Relaxed surfaces of Tc7OsN4 (P-3m1)

Miller indices refer to the conventional cell with roughly a = 2.8 Å, c = 19.6 Å. A slab's termination, or an adsorbate's site, needn't be the most stable one. Unless it was free, the lattice is the bulk crystal's, which may come from another functional.

A (0001) slab (8 N, 2 Os and 14 Tc atoms), relaxed in r2SCAN with the first 14 atoms held:
24
Lattice="2.797 0 0 0 4.8445 0 0 0 34.125" pbc="T T F"
N 1.398 0.807 12.119
N 0 3.23 12.119
Tc 0 0 13.556
Tc 1.398 2.422 13.556
N 0 1.615 14.994
N 1.398 4.037 14.994
Tc 0 0 16.352
Tc 1.398 2.422 16.352
Tc 0 1.615 18.434
Tc 1.398 4.037 18.434
N 0 0 19.893
N 1.398 2.422 19.893
Tc 0 1.615 21.214
Tc 1.398 4.037 21.214
N 0 4.736 7.598
Tc 1.398 0.809 8.603
Tc 0 3.18 8.702
Tc 0 0.008 10.734
Tc 1.398 2.406 10.756
Os 0 0.072 23.384
Os 1.398 2.318 23.411
Tc 1.398 0.695 25.511
Tc 0 3.198 25.58
N 1.398 2.28 26.565

A (0001) slab (4 N, 1 Os and 7 Tc atoms), relaxed in r2SCAN with the first 6 atoms held:
12
Lattice="2.797 0 0 -1.3985 2.4222 0 0 0 32.666" pbc="T T F"
Tc 0 0 12.097
N 0 1.615 13.535
Tc 0 0 14.893
Tc 0 1.615 16.975
N 0 0 18.434
Tc 0 1.615 19.755
Tc 1.398 0.807 7.297
Tc 0 0 9.307
N 1.398 0.807 10.687
Os 0 0 21.927
Tc 1.398 0.807 24.153
N 0 0 25.225
